Relaxed structures from a DFT study of an O vacancy near the interface of amorphous HfO2 on amorphous InGa3Zn2O8

They can include metastable forms and reference structures, such as a clean host or a free molecule. Learned potentials proposed many of the starting structures, and made any amorphous part.

A periodic cell (Ga30Hf40In10O159Zn20, charge +1, net moment 1 μB), relaxed in HSE06:
259
Lattice="11 0 0 0 11 0 0 0 25.96" pbc="T T T"
O 6.23 8.425 0.024
Ga 0.849 4.849 0.156
O 0.634 1.34 0.406
Ga 1.782 9.386 0.566
O 4.271 0.022 0.678
O 4.498 5.766 0.738
O 0.409 8.162 0.883
O 3.414 8.475 0.9
Zn 4.77 1.906 1.048
O 10.252 5.868 0.95
In 9.757 2.403 1.077
O 7.73 9.97 1.295
O 1.809 5.547 1.634
Zn 7.297 0.841 1.685
O 7.171 5.83 1.694
Zn 7.041 8.002 1.777
In 9.799 9.797 1.813
O 1.074 10.387 1.985
Ga 1.418 1.294 2.137
O 6.292 2.648 2.126
Zn 5.678 4.587 2.053
Ga 4.479 9.79 2.08
O 3.171 2.038 2.286
O 0.627 3.082 2.334
Ga 0.508 6.797 2.254
In 3.464 6.791 2.423
O 8.952 7.778 2.382
O 9.358 0.867 2.494
Ga 8.861 5.724 2.52
O 9.043 3.769 2.693
Zn 2.555 3.896 2.661
O 5.208 8.093 2.856
O 5.756 0.07 2.986
O 1.725 7.856 3.136
O 4.198 4.924 3.345
O 3.346 10.132 3.498
Zn 7.544 2.856 3.632
O 10.603 5.848 3.565
Ga 10.794 4.031 3.672
Zn 4.005 0.944 3.804
Ga 1.524 9.644 3.762
O 1.145 0.867 4.048
O 10.326 9.612 3.957
O 8.187 6.043 4.323
In 10.073 0.702 4.548
In 9.037 7.96 4.522
Ga 6.733 10.653 4.459
O 1.953 4.142 4.627
Ga 5.424 7.903 4.707
O 7.082 8.888 4.676
O 7.992 0.99 4.934
O 3.434 6.906 4.87
O 10.408 2.917 5.078
O 6.567 3.583 5.083
Ga 3.513 5.088 5.142
O 3.724 1.72 5.511
In 1.759 2.239 5.522
Ga 7.183 5.206 5.563
O 1.621 9.32 5.625
O 5.845 6.44 5.702
O 5.875 0.173 6
Ga 2.725 8.001 6.138
Zn 5.06 2.906 6.198
O 4.536 8.694 6.338
O 9.696 7.935 6.47
O 10.618 0.284 6.571
Zn 10.995 9.356 6.696
Ga 7.402 1.097 6.765
Ga 10.331 3.48 6.844
O 4.042 4.505 6.823
Ga 4.697 10.367 7.129
O 0.946 2.723 7.34
O 7.915 5.192 7.276
O 10.497 5.222 7.251
Zn 5.64 7.231 7.418
O 6.293 2.316 7.583
O 9.019 2.37 7.563
Ga 9.091 6.639 7.629
O 2.059 7.382 7.72
O 8.212 10.803 7.858
Ga 9.836 0.692 8.183
O 7.383 7.654 8.217
Zn 0.895 5.892 8.294
O 0.467 9.723 8.648
O 5.706 10.391 8.642
In 7.637 3.616 8.7
Ga 4.189 4.651 8.785
O 4.542 6.636 8.889
Ga 7.436 9.407 8.875
Ga 2.231 10.244 8.863
Zn 1.799 2.624 8.977
O 3.775 2.847 9.121
Zn 5.468 1.522 9.205
O 10.191 6.879 9.222
Ga 2.85 7.337 9.461
O 5.984 4.629 9.577
O 2.367 5.412 9.584
O 3.467 9.13 9.607
O 1.992 0.74 9.833
O 9.915 0.986 10.007
Ga 10.741 8.661 10.016
O 7.176 2.042 10.101
O 8.965 9.3 10.117
In 6.308 6.63 10.208
O 8.86 4.143 10.434
O 6.436 8.829 10.476
O 1.349 7.772 10.603
Ga 9.554 5.844 10.689
Ga 4.878 9.892 10.685
O 4.821 0.709 10.806
O 1.188 3.067 10.759
Ga 8.324 0.927 11.007
Zn 0.526 0.437 11.069
In 3.292 1.99 11.198
O 8.141 6.839 11.158
Ga 1.857 4.758 11.413
Zn 7.264 3.457 11.586
O 3.563 4.006 11.677
O 10.985 5.258 11.67
Ga 7.971 8.793 11.675
O 0.132 9.587 11.821
O 5.084 6.66 11.881
In 10.3 3.121 12.043
O 7.711 10.671 12.192
O 4.546 9.358 12.388
O 8.387 2.082 12.498
Ga 4.739 5.04 12.541
Ga 1.15 8.003 12.488
O 0.007 1.259 12.762
O 2.116 6.282 12.821
O 2.785 0.902 12.886
O 6.245 4.111 12.986
Zn 5.713 8.044 13.197
O 1.284 3.679 13.324
O 10.597 7.364 13.368
O 7.62 8.226 13.359
Zn 10.411 10.416 13.433
Zn 3.455 10.198 13.614
O 9.719 4.179 13.814
Hf 0.27 5.49 13.868
O 2.113 8.588 14.049
Hf 7.426 0.778 14.086
Hf 1.561 1.889 14.101
O 4.313 5.216 14.384
Zn 8.934 7.429 14.524
O 5.734 2.005 14.714
Hf 3.192 6.902 14.712
O 8.957 10.672 14.704
O 4.933 7.915 14.969
O 0.57 10.814 15.037
Hf 5.763 3.997 15.052
O 8.468 2.112 15.334
O 6.145 10.596 15.266
O 1.673 5.653 15.367
O 3.019 2.39 15.488
O 3.317 10.548 15.513
O 7.352 5.032 15.605
O 10.095 5.925 15.608
O 0.374 2.215 15.734
Hf 9.159 4.058 15.816
Hf 9.951 0.837 16.095
Hf 4.611 0.957 16.109
Hf 1.582 9.446 16.145
O 7.971 7.874 16.15
Hf 6.179 8.835 16.425
O 2.713 7.664 16.595
O 0.007 8.094 16.697
O 5.423 3.944 17.038
Hf 1.829 2.977 17.138
O 10.967 4.109 17.071
Hf 0.69 6.187 17.076
O 10.127 10.368 17.482
O 5.952 1.194 17.608
O 5.497 7.167 17.556
O 8.459 4.26 17.73
Hf 9.144 8.478 17.734
Hf 6.861 5.596 17.809
O 9.534 1.822 17.872
O 3.504 1.867 17.877
O 4.951 9.694 17.911
O 7.499 9.677 17.892
O 2.17 10.074 17.883
O 2.184 4.811 18.009
Hf 3.695 8.063 18.429
O 1.06 1.758 18.537
O 8.252 6.831 18.683
Hf 5.277 2.821 18.797
Hf 10.066 3.635 18.91
O 10.766 5.751 18.919
O 1.669 7.499 18.986
Hf 10.077 0.404 19.235
Hf 6.407 10.919 19.197
Hf 2.678 0.486 19.3
O 6.11 4.728 19.439
O 10.142 8.422 19.54
O 3.842 6.426 19.658
O 6.909 2.078 19.803
Hf 1.784 5.607 19.913
O 4.626 0.923 19.979
O 3.27 9.402 20.085
O 8.363 10.791 20.098
O 0.782 10.77 20.16
O 0.745 3.881 20.326
O 8.883 4.513 20.3
O 9.894 2.057 20.44
O 4.195 3.435 20.433
Hf 9.463 6.501 20.444
Hf 0.972 8.759 20.498
O 6.136 9.743 20.911
O 2.37 1.579 21.124
Hf 4.73 5.323 21.177
Hf 7.566 3.281 21.267
O 0.408 6.785 21.272
O 8.057 7.686 21.325
Hf 0.573 2.267 21.518
O 2.658 5.597 21.743
Hf 8.089 9.632 21.785
Hf 4.374 9.055 21.86
O 10.261 9.463 21.923
Hf 4.209 2.002 21.986
O 6.621 4.923 21.991
O 5.274 7.185 22.008
O 2.28 8.439 22.139
O 6.213 2.161 22.521
O 9.12 5.739 22.524
O 4.251 10.968 22.535
O 8.684 2.799 22.899
O 4.224 3.963 22.901
Hf 7.214 6.698 22.945
O 0.493 3.446 23.128
Hf 1.626 6.774 23.061
O 0.422 0.927 23.236
O 7.109 8.743 23.445
O 8.654 10.742 23.476
Hf 10.646 10.146 23.719
Hf 9.677 4.325 23.811
O 3.165 1.712 24.019
O 0.351 8.216 23.987
O 4.24 8.932 24.016
Hf 7.083 2.237 24.41
O 3.078 6.35 24.415
O 0.286 5.791 24.504
O 5.765 5.976 24.467
Hf 3.933 10.87 24.565
O 6.092 0.332 24.727
Hf 1.277 2.157 24.667
Hf 4.124 4.484 24.771
O 8.399 6.766 24.767
O 8.021 3.995 24.983
O 1.928 10.334 24.983
Hf 7.487 9.923 25.11
Hf 4.602 7.463 25.342
O 5.408 3.026 25.434
Hf 10.175 7.365 25.378
O 10.654 3.495 25.524
O 2.317 3.812 25.481
O 9.589 9.434 25.478
Zn 7.216 5.534 25.776
O 8.224 1.379 25.904

A periodic cell (Ga30Hf40In10O159Zn20), relaxed in HSE06:
259
Lattice="11 0 0 0 11 0 0 0 25.96" pbc="T T T"
Ga 0.82 4.861 0.182
O 0.568 1.329 0.342
O 4.318 0.014 0.647
Ga 1.781 9.336 0.568
O 4.473 5.764 0.741
O 0.537 8.004 0.763
O 3.441 8.475 0.908
Zn 4.745 1.916 1.019
O 10.22 5.844 0.956
In 9.677 2.444 1.065
O 7.641 9.991 1.3
Zn 7.238 0.864 1.716
O 1.786 5.527 1.667
O 7.134 5.829 1.699
Zn 7.027 7.99 1.782
In 9.712 9.85 1.8
O 0.925 10.356 1.895
Ga 1.343 1.277 2.072
O 6.262 2.638 2.131
Zn 5.659 4.582 2.126
Ga 4.465 9.793 2.076
O 3.098 2.031 2.176
O 0.55 3.064 2.289
Ga 0.475 6.789 2.251
O 8.966 7.795 2.319
O 9.268 0.905 2.476
Ga 8.828 5.719 2.532
In 3.433 6.791 2.497
Zn 2.522 3.866 2.6
O 9.001 3.786 2.704
O 5.199 8.106 2.868
O 5.697 0.08 3.035
O 1.673 7.898 3.091
O 4.132 4.874 3.341
O 3.202 10.224 3.327
O 10.554 5.855 3.574
Zn 3.953 0.972 3.719
Zn 7.528 2.879 3.678
Ga 10.829 4.037 3.694
Ga 1.419 9.683 3.711
O 10.254 9.646 3.898
O 1.071 0.848 3.977
O 8.075 6.144 4.276
In 9.998 0.725 4.526
In 9.043 7.993 4.507
Ga 6.69 10.779 4.532
O 1.825 4.081 4.56
Ga 5.513 8.046 4.71
O 7.14 9.022 4.652
O 3.251 6.783 4.846
O 7.949 1.128 4.946
O 6.436 3.73 4.98
O 10.351 2.908 5.065
Ga 3.388 5.009 5.131
O 3.698 1.83 5.367
In 1.708 2.171 5.481
O 1.496 9.315 5.54
Ga 7.093 5.306 5.555
O 5.848 6.635 5.81
O 4.327 8.947 5.858
Ga 2.674 8.043 6.013
O 5.901 0.325 6.089
Zn 5.08 2.894 6.15
O 10.427 0.247 6.502
O 9.686 7.888 6.457
Zn 10.997 9.35 6.731
Ga 10.283 3.415 6.85
O 3.986 4.476 6.798
Ga 7.504 1.159 6.864
Ga 4.678 10.35 7.044
O 8.006 5.078 7.147
O 0.92 2.649 7.293
O 10.559 5.157 7.265
Zn 5.709 7.491 7.506
O 8.996 2.327 7.618
O 6.311 2.4 7.587
Ga 9.149 6.538 7.601
O 2.068 7.497 7.678
O 5.852 9.341 8.04
O 8.124 10.851 8.078
Zn 0.934 5.964 8.243
Ga 9.919 0.401 8.293
O 7.575 7.377 8.409
O 0.095 9.89 8.636
In 7.679 3.655 8.711
Ga 4.168 4.766 8.718
Ga 7.533 9.227 8.849
Zn 1.725 2.646 8.937
O 4.547 6.694 8.885
Ga 3.21 10.749 8.928
O 3.727 2.948 9.14
Zn 5.422 1.898 9.226
O 10.246 6.84 9.214
Ga 2.859 7.476 9.405
O 5.967 4.643 9.517
O 2.388 5.49 9.534
O 1.971 0.787 9.787
Ga 10.751 8.657 9.944
O 3.485 9.156 9.902
O 9.896 1.056 10.074
O 4.582 0.487 10.237
O 7.081 2.113 10.218
In 6.365 6.609 10.196
O 8.978 9.245 10.189
O 8.877 4.163 10.438
O 6.492 8.834 10.502
O 1.32 7.773 10.563
O 1.23 3.142 10.739
Ga 9.583 5.867 10.694
Ga 4.952 9.762 10.88
Zn 0.525 0.312 10.961
Ga 8.296 0.959 11.005
In 3.214 2.046 11.146
Ga 1.898 4.869 11.319
O 8.16 6.797 11.271
Zn 7.389 3.528 11.687
O 3.577 4.058 11.658
O 0.019 5.258 11.671
Ga 8.009 8.788 11.716
O 0.146 9.578 11.841
O 5.152 6.728 11.918
In 10.399 3.071 12.027
O 7.666 10.71 12.199
Ga 1.163 8.02 12.448
O 8.473 2.081 12.52
Ga 4.758 5.085 12.523
O 4.893 9.602 12.641
O 0.183 1.231 12.725
O 2.149 6.3 12.782
O 3.015 0.986 12.887
O 6.235 4.123 13.003
Zn 5.83 8.014 13.297
O 1.327 3.652 13.37
O 10.668 7.366 13.398
O 7.718 8.285 13.424
Zn 10.468 10.446 13.423
Zn 3.487 10.213 13.67
O 9.752 4.167 13.788
Hf 0.306 5.473 13.841
O 2.199 8.623 13.982
Hf 7.462 0.756 14.092
Hf 1.677 1.881 14.101
O 4.306 5.246 14.363
Zn 9.025 7.465 14.562
O 5.799 2.002 14.724
Hf 3.209 6.93 14.699
O 9.008 10.681 14.701
O 4.961 7.911 15.012
O 0.591 10.766 15.037
Hf 5.705 3.988 15.059
O 8.542 2.112 15.334
O 1.692 5.69 15.348
O 6.186 10.601 15.328
O 3.14 2.469 15.488
O 7.308 5.024 15.589
O 10.096 5.931 15.583
O 3.307 10.608 15.55
O 0.521 2.131 15.763
Hf 9.123 4.086 15.77
Hf 10.008 0.839 16.098
Hf 4.661 0.971 16.125
O 7.987 7.881 16.169
Hf 1.594 9.447 16.179
Hf 6.2 8.837 16.47
O 2.741 7.694 16.588
O 0.014 8.086 16.701
O 10.966 4.087 17.014
Hf 1.875 2.981 17.137
O 5.42 3.935 17.058
Hf 0.675 6.167 17.053
O 10.14 10.367 17.49
O 5.971 1.191 17.641
O 5.506 7.16 17.585
O 8.464 4.257 17.699
Hf 6.858 5.583 17.82
Hf 9.156 8.479 17.751
O 9.558 1.809 17.878
O 3.521 1.857 17.883
O 4.961 9.687 17.95
O 7.511 9.67 17.939
O 2.163 10.089 17.904
O 2.174 4.829 17.993
Hf 3.699 8.059 18.446
O 1.084 1.796 18.557
O 8.253 6.824 18.681
Hf 5.284 2.817 18.823
Hf 10.077 3.627 18.877
O 10.762 5.751 18.89
O 1.674 7.512 18.99
Hf 6.408 10.919 19.239
Hf 10.07 0.397 19.254
Hf 2.67 0.507 19.319
O 6.114 4.719 19.45
O 10.144 8.428 19.551
O 3.835 6.413 19.664
O 6.915 2.071 19.82
Hf 1.777 5.621 19.91
O 4.62 0.927 19.998
O 3.265 9.396 20.1
O 8.362 10.797 20.126
O 8.871 4.499 20.248
O 0.784 10.773 20.155
O 0.73 3.902 20.316
O 9.887 2.062 20.444
O 4.184 3.438 20.44
Hf 9.46 6.486 20.432
Hf 0.976 8.765 20.511
O 6.142 9.755 20.963
O 2.35 1.606 21.132
Hf 4.712 5.318 21.199
Hf 7.578 3.29 21.271
O 0.406 6.788 21.258
O 8.062 7.687 21.314
Hf 0.551 2.304 21.529
O 2.642 5.599 21.745
Hf 8.113 9.625 21.811
Hf 4.363 9.054 21.877
O 10.271 9.499 21.927
Hf 4.189 2.009 22.008
O 6.607 4.914 21.996
O 5.279 7.187 22.006
O 2.268 8.44 22.16
O 9.112 5.707 22.442
O 6.196 2.164 22.504
O 4.199 10.97 22.531
O 8.652 2.839 22.93
O 4.203 3.972 22.91
Hf 7.22 6.683 22.93
O 0.432 3.482 23.131
Hf 1.606 6.768 23.073
O 0.422 0.939 23.227
O 7.204 8.702 23.487
O 8.67 10.748 23.5
Hf 10.655 10.158 23.742
Hf 9.609 4.395 23.872
O 0.278 8.199 23.946
O 3.132 1.717 24.029
O 4.271 8.931 24.02
Hf 7.062 2.216 24.399
O 3.079 6.369 24.402
O 0.281 5.793 24.51
O 5.758 5.963 24.463
Hf 3.895 10.865 24.564
O 6.064 0.32 24.66
Hf 1.234 2.205 24.655
O 8.462 6.526 24.703
Hf 4.107 4.495 24.79
O 1.915 10.276 24.972
O 8.006 3.918 25.081
Hf 7.468 9.961 25.133
O 5.384 3.016 25.413
Hf 10.155 7.359 25.384
Hf 4.607 7.458 25.366
O 10.629 3.51 25.527
O 2.292 3.836 25.482
O 9.574 9.407 25.52
Zn 7.162 5.482 25.795
O 8.183 1.305 25.88
O 6.28 8.373 25.952

A periodic cell (Ga30Hf40In10O159Zn20), relaxed in HSE06:
259
Lattice="11 0 0 0 11 0 0 0 25.96" pbc="T T T"
O 6.213 8.433 0.032
Ga 0.814 4.871 0.161
O 0.563 1.339 0.393
O 4.232 0.024 0.648
Ga 1.753 9.393 0.568
O 4.462 5.779 0.743
O 0.435 8.127 0.835
O 10.222 5.889 0.937
O 3.39 8.491 0.904
Zn 4.723 1.913 1.014
In 9.722 2.445 1.113
O 7.716 9.989 1.281
O 1.78 5.555 1.636
Zn 7.265 0.863 1.704
O 7.148 5.865 1.711
Zn 7.021 8.024 1.798
In 9.753 9.856 1.852
Zn 5.625 4.624 2.034
O 0.977 10.389 1.961
Ga 1.358 1.296 2.132
O 6.227 2.684 2.096
Ga 4.424 9.8 2.072
O 3.104 2.035 2.196
Ga 0.49 6.828 2.246
O 0.568 3.08 2.323
O 8.947 7.825 2.387
Ga 8.86 5.769 2.537
In 3.42 6.79 2.476
O 9.23 0.938 2.574
Zn 2.533 3.874 2.614
O 9.034 3.836 2.667
O 5.73 0.069 2.911
O 5.151 8.098 2.875
O 1.697 7.908 3.117
O 4.144 4.881 3.331
Zn 7.502 3.032 3.529
O 3.272 10.216 3.451
O 10.589 5.887 3.554
Ga 10.881 4.083 3.728
Zn 4.017 0.99 3.769
Ga 1.458 9.691 3.774
O 1.056 0.858 4.037
O 10.28 9.671 3.975
O 8.188 6.111 4.331
Ga 6.612 10.632 4.442
In 9.95 0.745 4.648
O 1.802 4.16 4.556
In 9.018 8.027 4.554
Ga 5.404 7.875 4.723
O 7.026 8.879 4.67
O 3.357 6.808 4.849
O 10.345 2.955 5.095
O 6.626 3.626 5.057
Ga 3.439 4.982 5.13
O 7.906 0.717 5.191
O 3.699 2.135 5.212
In 1.7 2.21 5.498
Ga 7.222 5.24 5.583
O 1.579 9.273 5.601
O 5.848 6.428 5.724
O 5.468 0.177 5.804
Ga 2.687 7.946 6.104
Zn 5.157 2.907 6.164
O 4.489 8.628 6.296
O 9.665 8.05 6.509
O 10.752 0.415 6.621
Ga 10.407 3.608 6.844
O 4.059 4.49 6.809
Zn 0.027 9.442 6.775
Ga 7.013 0.593 6.938
O 10.597 5.377 7.099
Ga 4.392 10.349 7.113
O 1.088 2.943 7.294
O 8.006 5.177 7.264
Zn 5.628 7.297 7.409
O 6.347 2.215 7.543
Ga 9.152 6.656 7.607
O 2.103 7.376 7.731
O 9.261 2.564 7.788
O 8.375 10.754 7.911
Ga 9.856 0.836 8.187
O 7.403 7.605 8.24
O 5.947 10.417 8.208
Zn 0.944 5.897 8.291
In 7.667 3.574 8.669
Ga 4.197 4.661 8.744
O 0.622 9.713 8.668
Ga 2.436 10.336 8.697
O 4.568 6.643 8.889
Ga 7.521 9.364 8.865
Zn 1.812 2.59 8.958
O 3.805 2.85 9.128
Zn 5.451 1.574 9.182
O 10.223 6.847 9.221
O 6.013 4.613 9.508
Ga 2.883 7.374 9.47
O 2.408 5.413 9.582
O 3.504 9.129 9.723
O 2.026 0.744 9.821
Ga 10.831 8.665 9.989
O 9.927 0.973 10.054
O 7.168 2.035 10.113
O 9.033 9.239 10.142
In 6.341 6.617 10.154
O 6.452 8.882 10.428
O 8.872 4.137 10.484
O 1.365 7.715 10.624
O 4.818 0.625 10.688
O 1.192 3.075 10.736
Ga 9.572 5.845 10.693
Ga 4.864 9.821 10.812
Zn 0.566 0.386 11.025
Ga 8.324 0.915 11.01
In 3.314 1.953 11.165
O 8.139 6.824 11.16
Ga 1.881 4.751 11.377
Zn 7.298 3.459 11.592
O 3.578 3.978 11.678
O 0.014 5.261 11.674
Ga 7.997 8.774 11.664
O 0.195 9.579 11.842
O 5.141 6.655 11.867
In 10.322 3.095 11.996
O 7.724 10.65 12.195
O 8.394 2.057 12.515
Ga 4.751 5.035 12.515
Ga 1.175 7.992 12.493
O 4.672 9.377 12.533
O 0.068 1.253 12.746
O 2.155 6.279 12.837
O 2.871 0.908 12.903
O 6.249 4.096 12.981
Zn 5.784 7.966 13.246
O 1.328 3.676 13.317
O 10.636 7.351 13.388
O 7.676 8.214 13.361
Zn 10.449 10.425 13.42
Zn 3.468 10.189 13.664
O 9.755 4.144 13.806
Hf 0.297 5.466 13.854
Hf 7.452 0.759 14.08
Hf 1.6 1.895 14.078
O 2.144 8.584 14.064
O 4.326 5.209 14.365
Zn 8.981 7.433 14.537
O 5.763 1.99 14.711
Hf 3.204 6.884 14.718
O 8.989 10.665 14.698
Hf 5.762 3.982 15.038
O 4.959 7.875 14.999
O 0.588 10.789 15.046
O 8.496 2.097 15.336
O 6.165 10.584 15.289
O 1.688 5.633 15.372
O 3.058 2.399 15.486
O 7.353 5.017 15.59
O 10.104 5.912 15.598
O 3.33 10.543 15.556
O 0.421 2.192 15.726
Hf 9.16 4.051 15.796
Hf 9.981 0.828 16.091
Hf 4.632 0.957 16.111
O 7.978 7.869 16.153
Hf 1.59 9.428 16.155
Hf 6.186 8.827 16.441
O 2.719 7.648 16.606
O 0.009 8.078 16.701
O 5.43 3.936 17.037
Hf 1.844 2.968 17.129
O 10.967 4.09 17.061
Hf 0.686 6.167 17.068
O 10.132 10.358 17.483
O 5.96 1.19 17.617
O 5.504 7.159 17.578
O 8.463 4.252 17.72
Hf 9.148 8.47 17.738
Hf 6.859 5.582 17.808
O 9.546 1.81 17.871
O 3.513 1.86 17.877
O 4.96 9.684 17.933
O 7.506 9.666 17.908
O 2.173 10.052 17.899
O 2.179 4.805 18.01
Hf 3.693 8.059 18.439
O 1.073 1.75 18.526
O 8.25 6.821 18.684
Hf 5.277 2.816 18.802
Hf 10.064 3.627 18.902
O 10.761 5.747 18.912
O 1.666 7.499 18.999
Hf 10.07 0.394 19.238
Hf 6.403 10.912 19.207
Hf 2.675 0.484 19.299
O 6.114 4.718 19.442
O 10.134 8.421 19.547
O 3.833 6.412 19.656
O 6.907 2.077 19.811
Hf 1.774 5.606 19.913
O 4.622 0.924 19.981
O 3.271 9.398 20.096
O 8.355 10.793 20.105
O 0.78 10.766 20.157
O 0.738 3.878 20.322
O 8.88 4.506 20.295
O 9.897 2.05 20.436
O 4.189 3.436 20.434
Hf 9.45 6.497 20.445
Hf 0.966 8.758 20.504
O 6.129 9.747 20.923
O 2.359 1.582 21.12
Hf 4.713 5.323 21.184
Hf 7.55 3.291 21.27
O 0.393 6.784 21.272
O 8.05 7.69 21.329
Hf 0.563 2.27 21.524
O 2.643 5.602 21.744
Hf 8.085 9.637 21.795
Hf 4.365 9.059 21.869
O 10.249 9.483 21.926
Hf 4.193 2.007 21.993
O 6.602 4.93 21.995
O 5.26 7.188 22.006
O 2.266 8.442 22.144
O 6.195 2.171 22.52
O 9.099 5.74 22.514
O 4.235 10.976 22.534
O 8.666 2.808 22.901
O 4.202 3.972 22.901
Hf 7.197 6.704 22.95
O 0.467 3.457 23.128
Hf 1.605 6.778 23.066
O 0.405 0.94 23.236
O 7.097 8.749 23.449
O 8.64 10.753 23.483
Hf 10.637 10.158 23.732
Hf 9.651 4.339 23.818
O 3.13 1.719 24.016
O 0.323 8.221 23.967
O 4.223 8.937 24.021
Hf 7.062 2.247 24.416
O 3.06 6.365 24.413
O 0.262 5.801 24.495
O 5.742 5.989 24.476
Hf 3.895 10.876 24.562
O 6.074 0.341 24.723
Hf 1.238 2.176 24.678
Hf 4.098 4.5 24.771
O 8.378 6.763 24.758
O 7.986 4.014 24.977
O 1.889 10.334 24.974
Hf 7.468 9.936 25.115
O 5.378 3.034 25.413
Hf 10.154 7.382 25.373
Hf 4.579 7.476 25.364
O 10.624 3.512 25.527
O 2.287 3.83 25.476
O 9.577 9.443 25.48
Zn 7.201 5.553 25.794
O 8.198 1.408 25.922
